Relaxed structures from a DFT study of Ti on Al's site at the 1/2⟨110⟩ edge dislocation in Al (Fm-3m)

They can include metastable forms and reference structures, such as a clean host or a free molecule. Learned potentials proposed many of the starting structures, and made any amorphous part.

The defect in the dipole's cell (Al743Ti), relaxed in PBEsol with the first 506 atoms held:
744
Lattice="44.2214 0 0 0.0733 27.8419 2.4589 0 0 9.8355" pbc="T T T"
Al 5.705 1.381 0.748
Al 17.616 1.38 0.744
Al 8.663 1.494 0.717
Al 11.652 1.538 0.703
Al 14.649 1.497 0.713
Al 41.128 0.952 0.814
Al 44.054 1.094 0.795
Al 2.763 1.239 0.775
Al 20.571 1.227 0.774
Al 29.549 7.71 0.784
Al 32.38 7.662 0.786
Al 35.214 7.672 0.785
Al 38.047 7.735 0.78
Al 26.724 7.805 0.781
Al 40.875 7.838 0.775
Al 23.913 7.932 0.781
Al 43.688 7.966 0.775
Al 2.254 8.104 0.787
Al 21.132 8.079 0.795
Al 18.395 8.247 0.841
Al 4.997 8.258 0.827
Al 7.69 8.405 0.917
Al 15.707 8.394 0.939
Al 10.361 8.413 1.019
Al 13.035 8.398 1.031
Al 7.086 3.719 1.524
Al 16.238 3.718 1.517
Al 10.112 3.793 1.476
Al 13.195 3.79 1.47
Al 39.597 3.172 1.621
Al 42.499 3.298 1.605
Al 1.188 3.435 1.587
Al 22.164 3.411 1.589
Al 4.118 3.578 1.564
Al 19.221 3.568 1.561
Al 30.992 10.008 1.591
Al 33.796 9.988 1.591
Al 36.602 10.023 1.591
Al 28.193 10.083 1.593
Al 39.405 10.11 1.591
Al 25.406 10.202 1.598
Al 42.198 10.234 1.595
Al 0.751 10.38 1.605
Al 22.637 10.352 1.61
Al 3.505 10.539 1.625
Al 19.889 10.521 1.634
Al 41.995 17.297 1.618
Al 0.529 17.454 1.637
Al 3.306 17.599 1.646
Al 20.097 17.596 1.641
Al 6.101 17.719 1.649
Al 17.312 17.719 1.646
Al 8.904 17.8 1.65
Al 11.71 17.828 1.65
Al 14.514 17.8 1.649
Al 6.241 10.697 1.658
Al 17.155 10.689 1.668
Al 8.977 10.79 1.696
Al 11.7 10.8 1.716
Al 14.421 10.78 1.704
Al 11.655 6.036 2.095
Al 8.524 6.027 2.199
Al 14.783 6.018 2.173
Al 5.454 5.922 2.335
Al 17.883 5.912 2.322
Al 32.364 5.342 2.441
Al 29.497 5.393 2.436
Al 35.23 5.352 2.439
Al 38.097 5.42 2.431
Al 26.625 5.492 2.425
Al 40.967 5.527 2.42
Al 23.745 5.62 2.411
Al 43.842 5.652 2.407
Al 2.512 5.784 2.388
Al 20.845 5.761 2.386
Al 37.968 12.394 2.403
Al 40.745 12.508 2.413
Al 43.51 12.657 2.426
Al 2.047 12.819 2.445
Al 21.346 12.799 2.448
Al 1.468 26.739 2.443
Al 4.394 26.88 2.424
Al 19.069 26.879 2.423
Al 7.321 27.003 2.404
Al 16.133 27.007 2.401
Al 4.802 12.976 2.467
Al 18.598 12.964 2.473
Al 7.563 13.094 2.491
Al 10.326 13.146 2.512
Al 13.083 13.143 2.515
Al 15.841 13.085 2.497
Al 43.249 19.729 2.456
Al 1.818 19.867 2.466
Al 4.633 19.992 2.464
Al 18.784 19.995 2.46
Al 7.463 20.091 2.46
Al 10.297 20.148 2.455
Al 13.13 20.15 2.454
Al 15.961 20.096 2.456
Al 42.76 26.595 2.463
Al 1.297 1.166 3.244
Al 4.233 1.311 3.221
Al 19.095 1.305 3.219
Al 7.181 1.444 3.191
Al 16.135 1.446 3.186
Al 10.153 1.526 3.166
Al 13.155 1.528 3.164
Al 30.964 7.679 3.245
Al 33.797 7.66 3.245
Al 36.631 7.697 3.241
Al 28.135 7.753 3.241
Al 39.463 7.782 3.236
Al 25.316 7.866 3.239
Al 42.284 7.9 3.233
Al 0.865 8.034 3.237
Al 22.517 8.003 3.244
Al 42.077 14.936 3.246
Al 39.665 0.886 3.283
Al 42.591 1.023 3.263
Al 3.632 8.179 3.261
Al 19.757 8.16 3.271
Al 6.349 8.34 3.325
Al 17.047 8.333 3.343
Al 0.611 15.098 3.266
Al 20.027 15.244 3.281
Al 3.373 15.255 3.282
Al 6.145 15.385 3.292
Al 17.263 15.379 3.293
Al 8.927 15.467 3.3
Al 11.709 15.494 3.305
Al 14.488 15.464 3.302
Al 0.233 22.114 3.297
Al 3.112 22.243 3.283
Al 5.983 22.359 3.272
Al 8.851 22.444 3.263
Al 14.583 22.448 3.261
Al 17.453 22.364 3.269
Al 11.717 22.477 3.258
Al 9.027 8.428 3.433
Al 11.697 8.394 3.499
Al 14.37 8.41 3.452
Al 11.652 3.796 3.923
Al 2.65 3.506 4.036
Al 20.697 3.488 4.035
Al 17.735 3.647 4
Al 5.596 3.651 4.005
Al 8.59 3.769 3.958
Al 14.726 3.768 3.95
Al 32.394 9.991 4.05
Al 35.199 9.999 4.049
Al 38.005 10.061 4.05
Al 38.147 3.118 4.088
Al 41.047 3.233 4.072
Al 23.627 3.337 4.059
Al 43.952 3.366 4.055
Al 29.592 10.04 4.051
Al 26.798 10.138 4.054
Al 40.803 10.168 4.051
Al 24.019 10.274 4.062
Al 43.587 10.305 4.057
Al 21.261 10.434 4.079
Al 2.13 10.458 4.072
Al 4.874 10.62 4.099
Al 18.521 10.609 4.109
Al 15.787 10.747 4.146
Al 7.609 10.757 4.136
Al 43.371 17.377 4.088
Al 1.915 17.529 4.102
Al 4.702 17.663 4.107
Al 18.706 17.662 4.103
Al 7.502 17.765 4.108
Al 10.307 17.821 4.109
Al 13.113 17.821 4.108
Al 15.914 17.766 4.107
Al 42.873 24.327 4.119
Al 1.567 24.467 4.101
Al 4.472 24.598 4.084
Al 18.979 24.6 4.082
Al 7.372 24.71 4.068
Al 16.072 24.715 4.065
Al 10.271 24.779 4.057
Al 13.17 24.782 4.056
Al 10.341 10.801 4.169
Al 13.059 10.794 4.173
Al 10.096 6.039 4.586
Al 13.213 6.032 4.57
Al 6.968 5.985 4.738
Al 16.353 5.978 4.715
Al 19.376 5.836 4.822
Al 3.973 5.853 4.828
Al 11.724 27.094 4.846
Al 33.797 5.339 4.899
Al 28.062 5.438 4.89
Al 30.931 5.361 4.898
Al 36.663 5.38 4.894
Al 39.532 5.47 4.885
Al 25.187 5.554 4.878
Al 42.403 5.588 4.873
Al 1.063 5.718 4.858
Al 22.299 5.689 4.859
Al 39.358 12.445 4.867
Al 42.129 12.58 4.878
Al 0.669 12.738 4.894
Al 22.72 12.714 4.894
Al 3.424 12.899 4.914
Al 19.973 12.884 4.919
Al 6.181 13.042 4.938
Al 17.221 13.032 4.944
Al 0.419 19.799 4.922
Al 3.223 19.931 4.925
Al 6.047 20.046 4.921
Al 17.374 20.05 4.917
Al 8.88 20.126 4.916
Al 14.546 20.129 4.914
Al 11.713 20.156 4.913
Al 41.292 26.522 4.933
Al 44.226 26.667 4.911
Al 2.931 26.811 4.892
Al 20.538 26.804 4.893
Al 5.857 26.946 4.872
Al 17.601 26.947 4.871
Al 8.787 27.05 4.854
Al 14.664 27.054 4.852
Al 8.945 13.128 4.961
Al 14.462 13.121 4.967
Al 11.705 13.151 4.976
Al 8.663 1.494 5.635
Al 11.652 1.538 5.621
Al 14.649 1.497 5.631
Al 41.128 0.952 5.732
Al 44.054 1.094 5.713
Al 2.763 1.239 5.692
Al 20.571 1.227 5.692
Al 5.705 1.381 5.666
Al 17.616 1.38 5.662
Al 29.549 7.71 5.702
Al 32.38 7.662 5.704
Al 35.214 7.672 5.702
Al 38.047 7.735 5.698
Al 26.724 7.805 5.698
Al 40.875 7.838 5.693
Al 23.913 7.932 5.698
Al 43.688 7.966 5.693
Al 2.254 8.104 5.704
Al 21.132 8.079 5.712
Al 4.997 8.258 5.745
Al 40.7 14.858 5.694
Al 43.454 15.017 5.716
Al 1.99 15.178 5.734
Al 21.405 15.164 5.73
Al 4.758 15.325 5.746
Al 18.647 15.317 5.747
Al 1.674 22.179 5.749
Al 4.548 22.304 5.736
Al 18.89 22.308 5.734
Al 7.418 22.407 5.726
Al 16.018 22.412 5.723
Al 10.284 22.468 5.719
Al 13.15 22.47 5.718
Al 18.395 8.247 5.759
Al 7.69 8.405 5.835
Al 7.536 15.433 5.756
Al 15.876 15.428 5.757
Al 10.318 15.488 5.762
Al 13.099 15.486 5.763
Al 43.008 22.048 5.767
Al 10.361 8.413 5.937
Al 13.035 8.397 5.948
Al 15.707 8.394 5.856
Al 7.086 3.719 6.442
Al 16.238 3.718 6.435
Al 10.112 3.792 6.393
Al 13.195 3.789 6.388
Al 39.597 3.172 6.539
Al 42.499 3.298 6.522
Al 1.188 3.435 6.505
Al 22.164 3.411 6.507
Al 4.118 3.578 6.481
Al 19.221 3.568 6.479
Al 30.992 10.008 6.509
Al 33.796 9.988 6.508
Al 36.602 10.023 6.508
Al 28.193 10.083 6.511
Al 39.405 10.11 6.509
Al 25.406 10.202 6.516
Al 42.198 10.234 6.512
Al 0.751 10.38 6.522
Al 22.637 10.352 6.528
Al 3.505 10.539 6.543
Al 41.995 17.297 6.536
Al 5.922 24.658 6.534
Al 17.525 24.662 6.532
Al 8.822 24.752 6.52
Al 11.72 24.79 6.514
Al 14.621 24.756 6.518
Al 19.889 10.521 6.552
Al 6.241 10.697 6.576
Al 17.155 10.689 6.586
Al 8.977 10.79 6.614
Al 11.7 10.8 6.634
Al 14.421 10.78 6.622
Al 0.529 17.454 6.555
Al 3.306 17.599 6.564
Al 20.097 17.596 6.559
Al 6.101 17.719 6.567
Al 17.312 17.719 6.564
Al 8.904 17.8 6.567
Al 11.71 17.828 6.567
Al 14.514 17.8 6.566
Al 0.112 24.398 6.568
Al 3.02 24.534 6.551
Al 11.655 6.036 7.013
Al 8.525 6.027 7.116
Al 14.782 6.018 7.09
Al 17.883 5.912 7.24
Al 38.097 5.42 7.349
Al 26.625 5.492 7.343
Al 40.967 5.527 7.338
Al 23.745 5.62 7.328
Al 43.842 5.652 7.325
Al 2.512 5.784 7.306
Al 20.845 5.761 7.304
Al 5.454 5.922 7.253
Al 37.968 12.394 7.321
Al 40.745 12.508 7.331
Al 43.51 12.657 7.344
Al 4.394 26.88 7.342
Al 19.069 26.879 7.341
Al 7.321 27.003 7.321
Al 16.133 27.007 7.319
Al 10.255 27.081 7.307
Al 13.195 27.084 7.307
Al 32.364 5.342 7.358
Al 29.497 5.393 7.354
Al 35.23 5.352 7.356
Al 2.047 12.819 7.362
Al 21.346 12.799 7.365
Al 4.802 12.976 7.385
Al 18.598 12.964 7.391
Al 7.563 13.094 7.408
Al 10.326 13.146 7.43
Al 13.083 13.143 7.433
Al 15.841 13.085 7.415
Al 43.249 19.729 7.374
Al 1.818 19.867 7.383
Al 4.633 19.992 7.382
Al 18.784 19.995 7.377
Al 7.463 20.091 7.377
Al 10.297 20.148 7.373
Al 13.13 20.15 7.372
Al 15.961 20.096 7.374
Al 42.76 26.595 7.38
Al 1.468 26.739 7.361
Al 4.233 1.311 8.139
Al 19.095 1.305 8.136
Al 7.181 1.444 8.108
Al 16.135 1.446 8.104
Al 10.153 1.526 8.083
Al 13.154 1.528 8.081
Al 39.665 0.886 8.2
Al 42.591 1.023 8.18
Al 1.297 1.166 8.161
Al 30.964 7.68 8.162
Al 33.797 7.66 8.162
Al 36.631 7.697 8.159
Al 28.135 7.753 8.158
Al 39.463 7.782 8.153
Al 25.316 7.866 8.156
Al 42.284 7.9 8.15
Al 0.865 8.034 8.155
Al 22.518 8.003 8.161
Al 3.632 8.179 8.178
Al 19.757 8.159 8.188
Al 6.349 8.34 8.242
Al 42.077 14.936 8.164
Al 0.611 15.098 8.184
Al 20.027 15.244 8.198
Al 3.373 15.255 8.199
Al 6.145 15.385 8.21
Al 17.263 15.379 8.211
Al 8.927 15.467 8.218
Al 11.709 15.494 8.223
Al 14.488 15.464 8.22
Al 0.233 22.114 8.215
Al 3.112 22.243 8.201
Al 5.983 22.359 8.19
Al 8.851 22.444 8.18
Al 14.583 22.448 8.178
Al 17.453 22.364 8.187
Al 11.717 22.477 8.176
Al 17.047 8.334 8.26
Al 9.026 8.428 8.35
Al 11.697 8.394 8.416
Al 14.37 8.41 8.369
Al 11.652 3.796 8.841
Al 17.735 3.647 8.917
Al 5.597 3.651 8.922
Al 8.59 3.769 8.875
Al 14.726 3.768 8.867
Al 38.147 3.118 9.005
Al 41.047 3.233 8.989
Al 23.627 3.337 8.976
Al 43.952 3.366 8.972
Al 2.649 3.506 8.953
Al 20.697 3.488 8.953
Al 29.592 10.04 8.968
Al 32.394 9.991 8.967
Al 35.199 9.999 8.967
Al 26.798 10.138 8.971
Al 38.005 10.061 8.967
Al 40.803 10.168 8.969
Al 24.019 10.274 8.979
Al 43.587 10.305 8.975
Al 21.261 10.434 8.996
Al 2.13 10.458 8.99
Al 4.874 10.62 9.017
Al 18.522 10.609 9.026
Al 43.371 17.377 9.005
Al 1.915 17.529 9.019
Al 4.702 17.663 9.024
Al 18.706 17.662 9.021
Al 7.502 17.765 9.025
Al 10.307 17.821 9.026
Al 13.113 17.821 9.025
Al 15.914 17.766 9.024
Al 42.874 24.327 9.037
Al 1.567 24.467 9.018
Al 4.472 24.598 9.001
Al 18.979 24.6 8.999
Al 7.372 24.71 8.985
Al 16.072 24.715 8.983
Al 10.271 24.779 8.975
Al 13.17 24.782 8.974
Al 15.787 10.747 9.063
Al 7.609 10.757 9.053
Al 10.341 10.801 9.086
Al 13.059 10.794 9.09
Al 10.095 6.039 9.503
Al 13.213 6.032 9.488
Al 16.352 5.978 9.631
Al 19.376 5.836 9.739
Al 3.973 5.853 9.745
Al 6.968 5.985 9.654
Al 33.797 5.339 9.816
Al 28.062 5.438 9.807
Al 30.931 5.361 9.815
Al 36.663 5.38 9.811
Al 39.532 5.47 9.802
Al 25.187 5.554 9.795
Al 42.403 5.588 9.79
Al 1.063 5.718 9.775
Al 22.299 5.689 9.777
Al 39.358 12.445 9.784
Al 42.129 12.58 9.795
Al 0.669 12.738 9.811
Al 22.72 12.714 9.812
Al 3.424 12.899 9.832
Al 19.973 12.884 9.837
Al 0.419 19.799 9.839
Al 3.223 19.932 9.842
Al 6.047 20.046 9.838
Al 17.374 20.05 9.834
Al 8.88 20.126 9.833
Al 14.546 20.129 9.831
Al 11.713 20.156 9.83
Al 44.226 26.667 9.828
Al 2.931 26.811 9.81
Al 20.538 26.804 9.81
Al 5.857 26.946 9.79
Al 17.601 26.948 9.788
Al 8.787 27.05 9.771
Al 11.724 27.094 9.764
Al 14.664 27.054 9.77
Al 6.181 13.042 9.855
Al 17.221 13.032 9.861
Al 8.945 13.128 9.878
Al 14.462 13.122 9.884
Al 11.705 13.151 9.893
Al 41.292 26.522 9.85
Al 40.7 14.858 10.611
Al 43.454 15.017 10.633
Al 21.405 15.164 10.648
Al 7.418 22.407 10.643
Al 16.018 22.412 10.64
Al 10.284 22.468 10.636
Al 13.15 22.47 10.635
Al 1.99 15.178 10.651
Al 4.758 15.325 10.664
Al 18.647 15.317 10.664
Al 7.536 15.433 10.673
Al 15.876 15.428 10.674
Al 10.318 15.488 10.68
Al 13.099 15.486 10.681
Al 43.008 22.048 10.684
Al 1.674 22.179 10.666
Al 4.548 22.304 10.654
Al 18.89 22.308 10.651
Al 17.525 24.662 11.449
Al 8.822 24.751 11.437
Al 11.72 24.79 11.431
Al 14.621 24.756 11.435
Al 0.112 24.398 11.485
Al 3.02 24.534 11.468
Al 5.922 24.658 11.452
Al 10.255 27.081 12.225
Al 13.195 27.084 12.224
Al 38.195 0.818 0.835
Al 26.456 0.916 0.825
Al 23.517 1.066 0.799
Al 32.33 0.729 0.865
Al 35.262 0.731 0.852
Al 29.385 0.8 0.854
Al 31.081 17.034 1.542
Al 33.79 17.038 1.518
Al 36.515 17.044 1.535
Al 33.801 3.03 1.646
Al 27.992 3.143 1.631
Al 30.898 3.056 1.644
Al 36.697 3.069 1.637
Al 25.084 3.265 1.612
Al 28.351 17.131 1.564
Al 39.257 17.134 1.581
Al 25.613 17.271 1.601
Al 22.868 17.445 1.627
Al 35.111 19.443 2.175
Al 32.419 19.47 2.158
Al 29.769 19.412 2.323
Al 37.799 19.426 2.311
Al 32.406 12.325 2.393
Al 35.188 12.333 2.393
Al 29.629 12.376 2.399
Al 26.855 12.48 2.409
Al 24.096 12.632 2.425
Al 27.081 19.532 2.397
Al 40.499 19.577 2.412
Al 24.371 19.72 2.446
Al 22.007 26.726 2.446
Al 21.595 19.867 2.458
Al 33.857 26.264 2.538
Al 36.847 26.314 2.523
Al 27.915 26.41 2.507
Al 39.816 26.45 2.487
Al 24.959 26.562 2.478
Al 30.871 26.323 2.56
Al 22.045 1.145 3.246
Al 31.042 14.687 3.19
Al 33.8 14.666 3.178
Al 36.555 14.704 3.193
Al 28.283 14.765 3.209
Al 39.32 14.79 3.221
Al 25.531 14.913 3.232
Al 33.799 0.728 3.319
Al 30.856 0.764 3.326
Al 36.731 0.77 3.303
Al 27.919 0.86 3.3
Al 24.985 0.991 3.271
Al 22.782 15.08 3.26
Al 26.177 21.955 3.346
Al 41.542 21.98 3.321
Al 23.227 22.111 3.31
Al 20.333 22.244 3.282
Al 38.548 21.843 3.41
Al 29.239 21.839 3.468
Al 35.367 21.794 3.539
Al 32.202 21.796 3.571
Al 29.713 17.044 4.008
Al 32.439 17.015 3.979
Al 35.147 17.042 3.974
Al 37.881 17.08 4.015
Al 26.979 17.184 4.048
Al 32.35 3.032 4.106
Al 35.251 3.042 4.103
Al 29.446 3.092 4.099
Al 26.538 3.202 4.082
Al 40.622 17.215 4.06
Al 24.24 17.358 4.077
Al 21.484 17.524 4.093
Al 39.926 24.181 4.149
Al 24.847 24.297 4.123
Al 21.895 24.46 4.105
Al 33.805 24.012 4.24
Al 36.908 24.04 4.179
Al 27.827 24.15 4.179
Al 30.797 24.084 4.287
Al 33.776 19.46 4.605
Al 31.12 19.367 4.721
Al 36.453 19.415 4.692
Al 28.441 19.471 4.799
Al 39.142 19.495 4.826
Al 31.017 12.346 4.856
Al 33.795 12.323 4.851
Al 28.241 12.423 4.864
Al 36.578 12.358 4.856
Al 25.475 12.553 4.875
Al 25.741 19.632 4.893
Al 41.867 19.656 4.898
Al 22.989 19.795 4.914
Al 20.192 19.934 4.92
Al 26.434 26.488 4.947
Al 23.481 26.643 4.918
Al 32.369 26.306 5.027
Al 35.359 26.281 4.985
Al 29.383 26.379 5.01
Al 38.336 26.376 4.962
Al 32.422 14.671 5.639
Al 35.178 14.677 5.638
Al 26.45 0.922 5.746
Al 23.516 1.068 5.718
Al 29.661 14.718 5.66
Al 37.939 14.736 5.663
Al 26.905 14.831 5.682
Al 24.157 14.997 5.708
Al 32.325 0.733 5.784
Al 35.267 0.739 5.775
Al 29.388 0.801 5.774
Al 38.198 0.822 5.752
Al 40.067 21.909 5.81
Al 24.687 22.037 5.787
Al 21.773 22.178 5.752
Al 36.987 21.795 5.94
Al 27.66 21.89 5.856
Al 30.747 21.795 5.994
Al 33.843 21.785 6.052
Al 31.082 17.017 6.443
Al 33.801 17.018 6.437
Al 25.083 3.266 6.532
Al 36.518 17.041 6.452
Al 28.348 17.108 6.487
Al 39.255 17.134 6.496
Al 25.614 17.277 6.523
Al 22.865 17.447 6.545
Al 33.798 3.027 6.565
Al 27.994 3.141 6.55
Al 30.898 3.054 6.564
Al 36.697 3.071 6.556
Al 38.428 24.105 6.624
Al 26.306 24.228 6.604
Al 41.405 24.254 6.59
Al 23.362 24.382 6.575
Al 20.434 24.531 6.553
Al 32.324 24.036 6.745
Al 35.403 24.021 6.67
Al 29.289 24.098 6.703
Al 32.477 19.413 7.098
Al 35.151 19.417 7.1
Al 29.789 19.397 7.184
Al 37.816 19.422 7.225
Al 32.405 12.325 7.312
Al 35.186 12.333 7.31
Al 29.628 12.374 7.318
Al 26.856 12.484 7.329
Al 24.096 12.632 7.343
Al 27.121 19.557 7.333
Al 40.505 19.576 7.33
Al 24.384 19.722 7.369
Al 21.596 19.865 7.376
Al 36.859 26.329 7.435
Al 27.896 26.431 7.433
Al 39.817 26.447 7.406
Al 24.948 26.571 7.389
Al 22.006 26.725 7.366
Al 30.871 26.32 7.474
Al 33.878 26.291 7.463
Al 31.041 14.686 8.111
Al 33.8 14.662 8.092
Al 36.56 14.693 8.109
Al 28.283 14.767 8.13
Al 39.322 14.787 8.138
Al 30.855 0.748 8.238
Al 33.794 0.717 8.241
Al 27.923 0.849 8.22
Al 36.734 0.771 8.225
Al 24.984 0.992 8.192
Al 22.044 1.147 8.164
Al 25.532 14.916 8.154
Al 22.783 15.084 8.177
Al 41.544 21.981 8.242
Al 23.226 22.105 8.219
Al 20.334 22.243 8.202
Al 38.557 21.84 8.315
Al 26.195 21.968 8.293
Al 29.243 21.832 8.398
Al 32.276 21.772 8.514
Al 35.372 21.774 8.501
Al 32.445 17.011 8.9
Al 35.163 17.014 8.9
Al 29.714 17.075 8.926
Al 37.892 17.069 8.935
Al 32.347 3.027 9.026
Al 35.248 3.04 9.02
Al 29.448 3.088 9.019
Al 26.54 3.199 8.999
Al 26.982 17.192 8.966
Al 40.627 17.212 8.976
Al 24.244 17.366 8.994
Al 21.485 17.522 9.014
Al 24.827 24.307 9.048
Al 21.897 24.456 9.021
Al 33.879 24.039 9.144
Al 36.923 24.045 9.109
Al 27.778 24.161 9.09
Al 39.924 24.179 9.062
Al 30.8 24.018 9.189
Al 33.832 19.404 9.535
Al 31.152 19.38 9.553
Al 36.487 19.399 9.62
Al 28.502 19.512 9.747
Al 39.155 19.491 9.749
Al 31.017 12.348 9.776
Al 33.795 12.322 9.77
Al 28.243 12.422 9.782
Al 36.577 12.358 9.774
Al 25.475 12.555 9.792
Al 25.775 19.645 9.804
Al 41.872 19.657 9.816
Al 22.995 19.79 9.829
Al 20.196 19.933 9.838
Al 23.482 26.645 9.838
Al 29.385 26.35 9.905
Al 32.364 26.281 9.922
Al 35.374 26.293 9.914
Al 38.335 26.378 9.881
Al 26.421 26.494 9.87
Al 29.661 14.736 10.577
Al 32.422 14.68 10.56
Al 35.176 14.679 10.56
Al 37.939 14.737 10.585
Al 26.906 14.835 10.598
Al 24.154 14.994 10.622
Al 40.064 21.911 10.729
Al 24.677 22.033 10.697
Al 21.779 22.177 10.669
Al 27.746 21.902 10.813
Ti 30.725 21.711 10.896
Al 33.739 21.787 10.941
Al 37.014 21.799 10.857
Al 38.435 24.112 11.548
Al 26.329 24.214 11.521
Al 41.4 24.254 11.507
Al 23.36 24.385 11.496
Al 20.439 24.531 11.468
Al 32.259 24.013 11.615
Al 35.362 23.996 11.584
Al 29.34 24.07 11.585
